Relaxed structures from a DFT study of Mo((CH3)3CN)(N(CH3)2)2 adsorbed on Mo(111)

They can include metastable forms and reference structures, such as a clean host or a free molecule. Learned potentials proposed many of the starting structures, and made any amorphous part.

A slab (C8H21Mo109N3), relaxed in rev-vdW-DF2 with the first 54 atoms held:
141
Lattice="13.3588 0 0 -6.6794 11.5691 0 0 0 27.5" pbc="T T F"
Mo 0 2.571 6
Mo 4.453 2.571 6
Mo 8.906 2.571 6
Mo -2.226 6.427 6
Mo 2.227 6.427 6
Mo 6.679 6.427 6
Mo -4.453 10.284 6
Mo 0 10.284 6
Mo 4.453 10.284 6
Mo 2.227 1.286 6.909
Mo 6.679 1.286 6.909
Mo 11.132 1.286 6.909
Mo 0 5.142 6.909
Mo 4.453 5.142 6.909
Mo 8.906 5.142 6.909
Mo -2.226 8.998 6.909
Mo 2.226 8.998 6.909
Mo 6.679 8.998 6.909
Mo 0 0 7.818
Mo 4.453 0 7.818
Mo 8.906 0 7.818
Mo -2.227 3.856 7.818
Mo 2.226 3.856 7.818
Mo 6.679 3.856 7.818
Mo -4.453 7.713 7.818
Mo 0 7.713 7.818
Mo 4.453 7.713 7.818
Mo 0 2.571 8.727
Mo 4.453 2.571 8.727
Mo 8.906 2.571 8.727
Mo -2.226 6.427 8.727
Mo 2.227 6.427 8.727
Mo 6.679 6.427 8.727
Mo -4.453 10.284 8.727
Mo 0 10.284 8.727
Mo 4.453 10.284 8.727
Mo 2.227 1.286 9.636
Mo 6.679 1.286 9.636
Mo 11.132 1.286 9.636
Mo 0 5.142 9.636
Mo 4.453 5.142 9.636
Mo 8.906 5.142 9.636
Mo -2.226 8.998 9.636
Mo 2.226 8.998 9.636
Mo 6.679 8.998 9.636
Mo 0 0 10.545
Mo 4.453 0 10.545
Mo 8.906 0 10.545
Mo -2.227 3.856 10.545
Mo 2.226 3.856 10.545
Mo 6.679 3.856 10.545
Mo -4.453 7.713 10.545
Mo 0 7.713 10.545
Mo 4.453 7.713 10.545
Mo 4.442 10.284 11.443
Mo -0.006 2.578 11.46
Mo 4.45 2.573 11.468
Mo 8.912 2.563 11.462
Mo -2.22 6.427 11.459
Mo 2.219 6.427 11.469
Mo 6.68 6.428 11.46
Mo -4.451 10.277 11.46
Mo 0.009 10.279 11.469
Mo 2.224 1.29 12.391
Mo 6.681 1.287 12.4
Mo 11.132 1.275 12.401
Mo 0.002 5.148 12.4
Mo 4.449 5.138 12.392
Mo 8.911 5.145 12.393
Mo -2.221 8.996 12.396
Mo 2.234 8.987 12.388
Mo 6.68 8.997 12.386
Mo 4.437 7.717 13.249
Mo 6.676 11.566 13.246
Mo 11.137 3.844 13.292
Mo 2.208 3.859 13.291
Mo 6.692 3.864 13.28
Mo -4.451 7.72 13.281
Mo 0.025 7.723 13.31
Mo 2.242 11.538 13.304
Mo -2.231 11.564 13.285
Mo 4.469 10.26 14.244
Mo 0.006 2.542 14.271
Mo 4.451 2.582 14.279
Mo 8.9 2.588 14.265
Mo -2.209 6.427 14.268
Mo 6.655 6.435 14.258
Mo 2.262 6.465 14.299
Mo -4.471 10.317 14.267
Mo 0.013 10.285 14.25
Mo 2.206 1.281 15.027
Mo 6.669 1.291 14.994
Mo -0.006 5.142 15.027
Mo 4.456 5.125 15.012
Mo 8.907 5.159 15.01
Mo -2.224 9.003 15.018
Mo 6.703 8.998 15.033
Mo 11.145 1.276 15.065
Mo 2.202 8.996 15.183
Mo 4.438 0.009 15.723
Mo 2.203 3.859 15.731
Mo 6.698 3.86 15.727
Mo 11.123 3.862 15.745
Mo -4.434 7.711 15.729
Mo 8.952 0.055 15.816
Mo -0.076 7.667 15.801
Mo 4.531 7.649 15.891
Mo -6.672 11.555 15.879
Mo 4.491 10.092 16.862
N 2.442 10.02 17.125
H 3.024 7.072 17.717
H -0.078 8.938 17.741
H 0.018 11.252 17.667
N 4.908 8.049 17.923
N 6.034 11.236 17.909
H 6.992 8.276 18.124
H -5.528 10.105 18.102
H 11.174 1.118 18.158
H 1.274 7.847 18.292
H 8.051 0.624 18.366
C 3.859 7.157 18.447
C 1.671 10.016 18.409
C 0.746 8.792 18.481
C 0.775 11.267 18.469
C 12.102 0.794 18.649
H 4.26 6.143 18.611
H 6.368 6.695 18.642
C 6.158 7.781 18.634
H -0.568 1.659 18.679
C -6.146 10.8 18.685
H 1.157 0.107 18.938
H 3.418 7.514 19.395
H 0.254 11.321 19.439
H 0.248 8.717 19.46
H 3.455 9.395 19.552
C 2.625 10.107 19.615
H 6.909 10.312 19.63
H 11.884 0.49 19.691
H 6.11 8.131 19.684
H 3.054 11.119 19.665
H 2.079 9.933 20.555

A slab (C8H21Mo109N3), relaxed in rev-vdW-DF2 with the first 54 atoms held:
141
Lattice="13.3588 0 0 -6.6794 11.5691 0 0 0 27.5" pbc="T T F"
Mo 0 2.571 6
Mo 4.453 2.571 6
Mo 8.906 2.571 6
Mo -2.226 6.427 6
Mo 2.227 6.427 6
Mo 6.679 6.427 6
Mo -4.453 10.284 6
Mo 0 10.284 6
Mo 4.453 10.284 6
Mo 2.227 1.286 6.909
Mo 6.679 1.286 6.909
Mo 11.132 1.286 6.909
Mo 0 5.142 6.909
Mo 4.453 5.142 6.909
Mo 8.906 5.142 6.909
Mo -2.226 8.998 6.909
Mo 2.226 8.998 6.909
Mo 6.679 8.998 6.909
Mo 0 0 7.818
Mo 4.453 0 7.818
Mo 8.906 0 7.818
Mo -2.227 3.856 7.818
Mo 2.226 3.856 7.818
Mo 6.679 3.856 7.818
Mo -4.453 7.713 7.818
Mo 0 7.713 7.818
Mo 4.453 7.713 7.818
Mo 0 2.571 8.727
Mo 4.453 2.571 8.727
Mo 8.906 2.571 8.727
Mo -2.226 6.427 8.727
Mo 2.227 6.427 8.727
Mo 6.679 6.427 8.727
Mo -4.453 10.284 8.727
Mo 0 10.284 8.727
Mo 4.453 10.284 8.727
Mo 2.227 1.286 9.636
Mo 6.679 1.286 9.636
Mo 11.132 1.286 9.636
Mo 0 5.142 9.636
Mo 4.453 5.142 9.636
Mo 8.906 5.142 9.636
Mo -2.226 8.998 9.636
Mo 2.226 8.998 9.636
Mo 6.679 8.998 9.636
Mo 0 0 10.545
Mo 4.453 0 10.545
Mo 8.906 0 10.545
Mo -2.227 3.856 10.545
Mo 2.226 3.856 10.545
Mo 6.679 3.856 10.545
Mo -4.453 7.713 10.545
Mo 0 7.713 10.545
Mo 4.453 7.713 10.545
Mo 8.904 2.572 11.433
Mo 0.004 2.567 11.46
Mo 4.449 2.566 11.462
Mo -2.228 6.432 11.462
Mo 2.226 6.428 11.474
Mo 6.681 6.433 11.462
Mo -4.451 10.283 11.456
Mo -0.005 10.282 11.462
Mo 4.459 10.282 11.46
Mo 2.227 1.284 12.402
Mo 6.686 1.285 12.396
Mo 11.132 1.286 12.387
Mo 0.004 5.141 12.4
Mo 4.45 5.143 12.4
Mo 8.909 5.137 12.396
Mo -2.224 8.997 12.402
Mo 2.229 8.995 12.4
Mo 6.681 8.998 12.402
Mo 8.909 0.003 13.232
Mo 6.678 3.857 13.239
Mo 11.131 3.852 13.233
Mo 4.459 0.001 13.288
Mo 13.351 0.004 13.293
Mo 2.228 3.846 13.294
Mo -0.004 7.715 13.297
Mo 4.463 7.717 13.294
Mo 8.908 7.706 13.289
Mo 8.911 2.568 14.216
Mo -0.024 2.586 14.27
Mo 4.489 2.596 14.265
Mo -2.215 6.396 14.262
Mo 2.229 6.426 14.302
Mo 6.676 6.383 14.265
Mo -4.449 10.282 14.27
Mo 0.033 10.289 14.262
Mo 4.428 10.296 14.27
Mo 2.227 1.284 15.014
Mo 6.682 1.28 15.039
Mo -0.009 5.129 15.027
Mo 4.474 5.13 15.023
Mo 8.912 5.142 15.04
Mo -2.223 8.996 15.02
Mo 2.233 9.012 15.027
Mo 6.681 8.998 15.014
Mo 11.129 1.287 15.059
Mo 2.228 3.845 15.733
Mo -4.451 7.717 15.734
Mo -0.004 7.715 15.736
Mo 4.464 7.717 15.733
Mo -6.676 11.567 15.741
Mo -2.23 11.565 15.734
Mo 8.931 0.03 15.895
Mo 11.117 3.82 15.896
Mo 6.742 3.82 15.955
Mo 8.892 2.577 16.885
N 7.349 3.468 17.8
N 8.826 0.632 17.944
N 10.547 3.599 17.945
H 6.705 0.685 18.044
H 9.44 5.407 18.061
H 11.928 2.015 18.247
H 10.886 0.227 18.26
H 4.686 3.541 18.273
H 5.935 5.73 18.279
H -2.181 5.58 18.448
H 0.744 10.665 18.443
C 7.55 0.19 18.544
C 10.295 4.922 18.552
C 11.581 2.925 18.75
C 9.921 0.073 18.757
H -0.904 3.588 18.891
H 3.103 10.555 18.899
H 5.353 2.108 19.093
C 5.293 3.205 19.129
C 6.697 3.842 19.07
C 6.539 5.374 19.129
H 7.517 5.875 19.083
H 7.526 0.432 19.622
H 10.082 4.816 19.631
H 11.185 2.663 19.749
H 9.944 0.549 19.756
H 4.783 3.496 20.06
H 6.039 5.67 20.065
H 7.647 2.279 20.266
C 7.523 3.368 20.274
H 8.519 3.827 20.275
H 7.016 3.648 21.211

A slab (C8H21Mo109N3), relaxed in rev-vdW-DF2 with the first 54 atoms held:
141
Lattice="13.3588 0 0 -6.6794 11.5691 0 0 0 27.5" pbc="T T F"
Mo 0 2.571 6
Mo 4.453 2.571 6
Mo 8.906 2.571 6
Mo -2.226 6.427 6
Mo 2.227 6.427 6
Mo 6.679 6.427 6
Mo -4.453 10.284 6
Mo 0 10.284 6
Mo 4.453 10.284 6
Mo 2.227 1.286 6.909
Mo 6.679 1.286 6.909
Mo 11.132 1.286 6.909
Mo 0 5.142 6.909
Mo 4.453 5.142 6.909
Mo 8.906 5.142 6.909
Mo -2.226 8.998 6.909
Mo 2.226 8.998 6.909
Mo 6.679 8.998 6.909
Mo 0 0 7.818
Mo 4.453 0 7.818
Mo 8.906 0 7.818
Mo -2.227 3.856 7.818
Mo 2.226 3.856 7.818
Mo 6.679 3.856 7.818
Mo -4.453 7.713 7.818
Mo 0 7.713 7.818
Mo 4.453 7.713 7.818
Mo 0 2.571 8.727
Mo 4.453 2.571 8.727
Mo 8.906 2.571 8.727
Mo -2.226 6.427 8.727
Mo 2.227 6.427 8.727
Mo 6.679 6.427 8.727
Mo -4.453 10.284 8.727
Mo 0 10.284 8.727
Mo 4.453 10.284 8.727
Mo 2.227 1.286 9.636
Mo 6.679 1.286 9.636
Mo 11.132 1.286 9.636
Mo 0 5.142 9.636
Mo 4.453 5.142 9.636
Mo 8.906 5.142 9.636
Mo -2.226 8.998 9.636
Mo 2.226 8.998 9.636
Mo 6.679 8.998 9.636
Mo 0 0 10.545
Mo 4.453 0 10.545
Mo 8.906 0 10.545
Mo -2.227 3.856 10.545
Mo 2.226 3.856 10.545
Mo 6.679 3.856 10.545
Mo -4.453 7.713 10.545
Mo 0 7.713 10.545
Mo 4.453 7.713 10.545
Mo 4.458 2.561 11.443
Mo -0.001 2.562 11.459
Mo 8.91 2.563 11.467
Mo -2.227 6.424 11.468
Mo 2.233 6.432 11.46
Mo 6.679 6.428 11.459
Mo -4.449 10.29 11.463
Mo -0.001 10.293 11.469
Mo 4.452 10.287 11.459
Mo 2.237 1.289 12.401
Mo 6.687 1.295 12.388
Mo 11.128 1.281 12.401
Mo -0.002 5.136 12.391
Mo 4.455 5.14 12.388
Mo 8.912 5.139 12.391
Mo -2.228 8.998 12.4
Mo 2.226 9.002 12.395
Mo 6.676 8.998 12.392
Mo 6.684 3.839 13.247
Mo 2.234 3.852 13.245
Mo 0.01 0.008 13.292
Mo 4.474 0.026 13.303
Mo 8.886 0.015 13.31
Mo 11.141 3.834 13.29
Mo 0.009 7.708 13.284
Mo 4.447 7.709 13.28
Mo 8.895 7.717 13.28
Mo 4.469 2.591 14.245
Mo -0.004 10.291 14.249
Mo 0.022 2.585 14.271
Mo 8.86 2.575 14.294
Mo -2.229 6.413 14.279
Mo 2.206 6.391 14.27
Mo 6.687 6.397 14.259
Mo -4.462 10.267 14.265
Mo 4.448 10.292 14.268
Mo 11.137 1.275 15.03
Mo 0.018 5.12 15.026
Mo 8.921 5.149 15.009
Mo 4.443 5.161 15.03
Mo -2.225 8.982 14.994
Mo 2.225 8.995 15.018
Mo 6.666 8.986 15.011
Mo 2.231 1.296 15.066
Mo 6.696 1.26 15.183
Mo -2.216 3.837 15.73
Mo 0.003 7.691 15.722
Mo 4.447 7.723 15.728
Mo 8.892 7.719 15.728
Mo 6.683 11.556 15.745
Mo 4.388 0.007 15.817
Mo 2.307 11.523 15.803
Mo 2.239 3.867 15.877
Mo 6.701 3.947 15.888
Mo 4.6 2.69 16.855
N 5.69 0.953 17.129
H 7.96 2.945 17.697
H -0.848 9.81 17.669
H 1.207 10.876 17.737
N 2.836 3.45 17.905
N 6.165 4.078 17.917
H 2.92 5.572 18.103
H 4.926 5.768 18.115
H 2.353 1.391 18.154
H 8.16 1.028 18.277
C 6.084 0.289 18.411
C 7.466 3.618 18.435
H -2.333 10.515 18.381
C 7.607 0.099 18.474
C -1.232 10.458 18.475
C 2.17 2.356 18.647
H 8.141 4.473 18.605
C 5.772 5.294 18.626
H 6.606 6.021 18.634
H 1.076 2.519 18.683
C 2.629 4.688 18.686
H 1.56 4.79 18.945
H 7.383 3.047 19.377
H -1.011 9.978 19.443
H 1.249 11.279 19.454
C 5.535 1.072 19.617
H 5.744 2.146 19.555
H 3.209 4.666 19.627
H 4.443 0.947 19.666
H 2.547 2.317 19.687
H 5.491 5.08 19.676
H 5.955 0.682 20.558

A slab (C8H21Mo109N3), relaxed in rev-vdW-DF2 with the first 54 atoms held:
141
Lattice="13.3588 0 0 -6.6794 11.5691 0 0 0 27.5" pbc="T T F"
Mo 0 2.571 6
Mo 4.453 2.571 6
Mo 8.906 2.571 6
Mo -2.226 6.427 6
Mo 2.227 6.427 6
Mo 6.679 6.427 6
Mo -4.453 10.284 6
Mo 0 10.284 6
Mo 4.453 10.284 6
Mo 2.227 1.286 6.909
Mo 6.679 1.286 6.909
Mo 11.132 1.286 6.909
Mo 0 5.142 6.909
Mo 4.453 5.142 6.909
Mo 8.906 5.142 6.909
Mo -2.226 8.998 6.909
Mo 2.226 8.998 6.909
Mo 6.679 8.998 6.909
Mo 0 0 7.818
Mo 4.453 0 7.818
Mo 8.906 0 7.818
Mo -2.227 3.856 7.818
Mo 2.226 3.856 7.818
Mo 6.679 3.856 7.818
Mo -4.453 7.713 7.818
Mo 0 7.713 7.818
Mo 4.453 7.713 7.818
Mo 0 2.571 8.727
Mo 4.453 2.571 8.727
Mo 8.906 2.571 8.727
Mo -2.226 6.427 8.727
Mo 2.227 6.427 8.727
Mo 6.679 6.427 8.727
Mo -4.453 10.284 8.727
Mo 0 10.284 8.727
Mo 4.453 10.284 8.727
Mo 2.227 1.286 9.636
Mo 6.679 1.286 9.636
Mo 11.132 1.286 9.636
Mo 0 5.142 9.636
Mo 4.453 5.142 9.636
Mo 8.906 5.142 9.636
Mo -2.226 8.998 9.636
Mo 2.226 8.998 9.636
Mo 6.679 8.998 9.636
Mo 0 0 10.545
Mo 4.453 0 10.545
Mo 8.906 0 10.545
Mo -2.227 3.856 10.545
Mo 2.226 3.856 10.545
Mo 6.679 3.856 10.545
Mo -4.453 7.713 10.545
Mo 0 7.713 10.545
Mo 4.453 7.713 10.545
Mo -2.223 6.429 11.433
Mo 0.004 2.571 11.461
Mo 4.456 2.57 11.456
Mo 8.9 2.569 11.46
Mo 2.231 6.423 11.463
Mo 6.677 6.422 11.459
Mo -4.45 10.287 11.46
Mo 0 10.29 11.464
Mo 4.452 10.284 11.474
Mo 2.227 1.285 12.402
Mo 6.681 1.286 12.403
Mo 11.132 1.282 12.4
Mo -0.002 5.141 12.395
Mo 4.454 5.14 12.402
Mo 8.91 5.143 12.388
Mo -2.228 8.994 12.395
Mo 2.23 9.001 12.401
Mo 6.678 8.998 12.399
Mo -2.228 3.86 13.233
Mo -4.45 7.707 13.232
Mo 0.003 7.715 13.241
Mo 0.007 0.002 13.296
Mo 8.901 0.005 13.295
Mo 2.222 3.858 13.29
Mo 6.689 3.862 13.291
Mo 4.455 7.703 13.294
Mo -2.226 11.563 13.287
Mo -2.222 6.424 14.217
Mo -0.023 2.577 14.259
Mo 4.457 2.57 14.271
Mo 8.939 2.583 14.275
Mo 6.706 6.446 14.275
Mo 2.195 6.452 14.261
Mo 0.01 10.239 14.266
Mo -4.461 10.254 14.263
Mo 4.46 10.281 14.301
Mo 2.228 1.283 15.02
Mo 6.681 1.286 15.015
Mo 11.132 1.301 15.027
Mo 0.002 5.136 15.041
Mo 4.456 5.141 15.014
Mo -2.229 8.999 15.039
Mo 2.212 8.988 15.025
Mo 6.696 8.987 15.027
Mo 8.913 5.145 15.058
Mo 0.007 0.002 15.735
Mo 4.456 0.007 15.733
Mo 8.9 0.008 15.734
Mo 2.238 3.852 15.735
Mo 6.683 3.856 15.74
Mo 4.46 7.703 15.733
Mo 11.111 3.887 15.894
Mo 8.925 7.674 15.894
Mo -0.055 7.68 15.953
Mo -2.204 6.438 16.886
N -0.663 7.326 17.801
N -2.147 4.493 17.943
N -3.857 7.469 17.942
H -2.746 9.276 18.05
H -0.027 4.534 18.052
H 9.148 4.098 18.248
H 8.113 5.892 18.25
H 1.999 7.398 18.28
H 0.748 9.587 18.273
H -4.484 9.454 18.434
H -0.756 2.952 18.457
C -3.602 8.795 18.542
C -0.876 4.047 18.551
C 10.11 3.941 18.751
C 8.466 6.802 18.751
H 10.243 2.852 18.895
H 7.596 7.47 18.893
H 1.325 5.965 19.096
C 1.387 7.063 19.134
C -0.014 7.702 19.072
C 0.147 9.235 19.127
H -0.83 9.738 19.086
H -0.856 4.296 19.628
H -3.389 8.694 19.622
H 10.083 4.419 19.748
H 8.864 6.539 19.75
H 1.896 7.351 20.067
H 0.652 9.531 20.06
H -0.963 6.142 20.271
C -0.843 7.232 20.275
H -1.842 7.686 20.269
H -0.342 7.519 21.212
